Relaxed point defects in V9Fe3Ga4 (Pm)

Each is one defect in a periodic cell, named by the atoms that it adds and removes. Nearby atoms may have rearranged, and its site needn't be the most stable one. Unless it was free, the lattice is the bulk crystal's, which may come from another functional.

Pt in place of one V atom (Fe12Ga16PtV35, net moment 7.8 μB), relaxed in r2SCAN:
64
Lattice="9.422 0 -0.0193 -0.0212 0 9.4353 -4.711 -9.3397 0.0097" pbc="T T T"
V -2.341 -9.334 0.014
V -0.022 -9.337 0.005
V 2.388 -9.336 0.011
V 4.7 -9.338 -0.005
Ga 3.523 -7.005 0.035
V -2.341 -4.676 0.014
V -0.022 -4.673 0.005
V 2.388 -4.674 0.011
V 4.7 -4.671 -0.005
Ga -1.171 -2.336 0.015
Ga 3.54 -2.334 0.005
Ga -1.151 -7.005 0.051
Fe 1.186 -7.005 1.208
Fe 1.181 -2.333 1.191
Fe 5.892 -2.337 1.181
Fe -3.534 -7.005 1.296
Ga 5.907 -4.659 2.348
Ga 5.906 -0.002 2.35
V -1.147 -8.188 2.402
V 3.549 -8.19 2.386
V -1.147 -5.821 2.402
V 3.549 -5.82 2.386
Ga 1.195 -4.668 2.359
V -1.15 -3.515 2.382
V 3.557 -3.512 2.373
V 3.561 -1.154 2.372
V 8.268 -1.158 2.363
Ga 1.196 -0.011 2.358
V 5.87 -7.005 3.534
V 5.871 -2.336 3.544
V 1.158 -7.005 3.559
V 1.16 -2.334 3.554
Ga -1.198 -7.005 4.744
Ga 3.495 -7.005 4.725
Fe -2.358 -4.667 4.721
V 0.02 -4.668 4.711
Fe 2.353 -4.668 4.724
V 4.727 -4.666 4.684
Ga 3.509 -2.332 4.724
Ga 8.22 -2.337 4.714
V 0.016 -0.004 4.694
Fe 2.353 -0.003 4.711
V 4.731 -0.002 4.702
Fe 7.064 -0.002 4.714
Fe 5.863 -7.005 5.794
Fe 1.156 -7.005 5.905
Fe 1.159 -2.361 5.893
Fe 5.87 -2.308 5.883
Ga 5.884 -4.642 7.032
V 8.224 -1.148 7.049
Ga 1.173 -0.028 7.042
Ga 1.173 -9.334 7.077
V -1.186 -8.181 7.09
V 3.513 -8.177 7.066
V -1.186 -5.829 7.09
V 3.513 -5.833 7.066
Ga 1.173 -4.675 7.077
V -1.195 -3.524 7.07
V 3.513 -3.521 7.059
V 3.516 -1.145 7.061
Pt -3.547 -7.005 8.263
V 1.156 -7.005 8.279
V 1.157 -2.334 8.266
V 5.868 -2.336 8.257

Pt in place of one Fe atom (Fe11Ga16PtV36, net moment 5.6 μB), relaxed in r2SCAN:
64
Lattice="9.422 0 -0.0193 -0.0212 0 9.4353 -4.711 -9.3397 0.0097" pbc="T T T"
V -2.339 -4.661 0.009
V 2.381 -4.669 -0.003
Ga -1.173 -2.335 0.028
Ga 3.538 -2.335 0.018
V 2.372 -0.008 -0.001
V 7.092 -0.001 -0.013
Pt -3.528 -7.005 1.202
Fe 1.179 -7.005 1.184
Fe 1.181 -2.336 1.199
Fe 5.892 -2.334 1.189
Ga 1.198 -9.335 2.348
Ga 1.198 -4.674 2.348
V -1.143 -8.187 2.392
V 3.553 -8.187 2.386
V -1.143 -5.822 2.392
V 3.553 -5.823 2.386
Ga 5.911 -4.633 2.383
V -1.145 -3.523 2.394
V 3.559 -3.526 2.387
V 3.566 -1.147 2.385
V 8.27 -1.144 2.377
Ga 1.2 -0.037 2.392
V 1.163 -7.005 3.547
V 1.164 -2.355 3.565
V 5.875 -2.315 3.556
V 5.873 -7.005 3.662
V -4.691 -9.337 4.724
Fe -2.355 -9.337 4.733
Ga -1.179 -7.005 4.734
Ga 3.493 -7.005 4.727
Fe -2.355 -4.673 4.733
V 0.024 -4.669 4.699
Fe 2.355 -4.668 4.708
V 4.73 -4.673 4.705
Ga 3.514 -2.334 4.73
Ga 8.225 -2.335 4.72
V 4.735 -0.001 4.69
Fe 7.066 -0.002 4.698
Fe 1.164 -7.005 5.889
Fe 5.864 -7.005 5.887
Fe 1.163 -2.339 5.898
Fe 5.874 -2.33 5.889
Ga 1.167 -9.339 7.065
V -1.208 -8.178 7.068
V 3.514 -8.18 7.062
V -1.208 -5.832 7.068
V 3.514 -5.83 7.062
Ga 1.167 -4.671 7.065
Ga 5.878 -4.649 7.06
V -1.198 -3.504 7.086
V 3.505 -3.504 7.075
V 3.513 -1.166 7.076
V 8.216 -1.166 7.065
Ga 1.167 -0.021 7.07
V 1.154 -7.005 8.249
V 5.865 -7.005 8.151
V 1.156 -2.342 8.276
V 5.867 -2.328 8.266
Ga -1.165 -7.005 9.425
Ga 3.483 -7.005 9.418
V -0.043 -4.669 9.43
V 4.677 -4.662 9.424
V 4.668 -0.001 9.421
V 9.388 -0.007 9.414

Pt in place of one Ga atom (Fe12Ga15PtV36, net moment 6.9 μB), relaxed in r2SCAN:
64
Lattice="9.422 0 -0.0193 -0.0212 0 9.4353 -4.711 -9.3397 0.0097" pbc="T T T"
V 2.361 -9.313 0.002
V 4.719 -9.314 -0.007
Ga 3.54 -7.002 0.004
V 2.36 -4.692 0.002
V 4.719 -4.691 -0.008
V -2.321 -4.636 0.019
Ga 3.542 -2.371 0.008
Ga 8.253 -2.295 -0.001
V 2.39 -0.03 0.01
Pt -1.17 -7.002 0.057
Fe 1.231 -7.003 1.21
Fe 5.849 -7.003 1.206
Fe 1.185 -2.331 1.201
Fe 5.896 -2.335 1.192
Ga 5.906 -0.004 2.349
V -1.153 -8.185 2.394
V 3.56 -8.181 2.386
V -1.153 -5.82 2.394
V 3.56 -5.824 2.387
Ga 1.195 -4.663 2.359
Ga 5.909 -4.663 2.356
V -1.151 -3.505 2.369
V 3.56 -3.529 2.382
V 3.561 -1.16 2.36
V 8.272 -1.136 2.372
Ga 1.198 -0.003 2.366
V 5.878 -2.333 3.545
V -3.54 -7.003 3.566
V 1.164 -7.003 3.556
V 1.167 -2.332 3.555
Ga -1.198 -7.003 4.721
Ga 3.515 -7.003 4.735
Fe -2.349 -4.66 4.723
V 0.024 -4.662 4.705
Fe 2.359 -4.662 4.715
V 4.737 -4.665 4.702
Ga 3.516 -2.331 4.728
Ga 8.227 -2.334 4.718
V 0.026 -0.001 4.712
Fe 2.362 -0.006 4.714
V 4.735 -0.004 4.696
Fe 7.07 -0.004 4.706
Fe -3.526 -7.003 5.92
Fe 1.145 -7.002 5.903
Fe 1.167 -2.33 5.901
Fe 5.878 -2.336 5.891
V -1.19 -8.163 7.043
V -1.19 -5.841 7.043
Ga -3.533 -9.338 7.081
Ga 1.173 -9.338 7.066
V 3.517 -8.178 7.069
V 3.517 -5.827 7.07
Ga 1.173 -4.667 7.066
Ga 5.889 -4.667 7.061
V -1.192 -3.508 7.097
V 3.515 -3.525 7.062
V 3.519 -1.157 7.087
V 8.226 -1.14 7.052
V -3.54 -7.002 8.296
V 1.147 -7.002 8.278
V 1.159 -2.334 8.27
V 5.87 -2.332 8.261
V -0.041 -4.632 9.432
V 4.67 -0.033 9.423
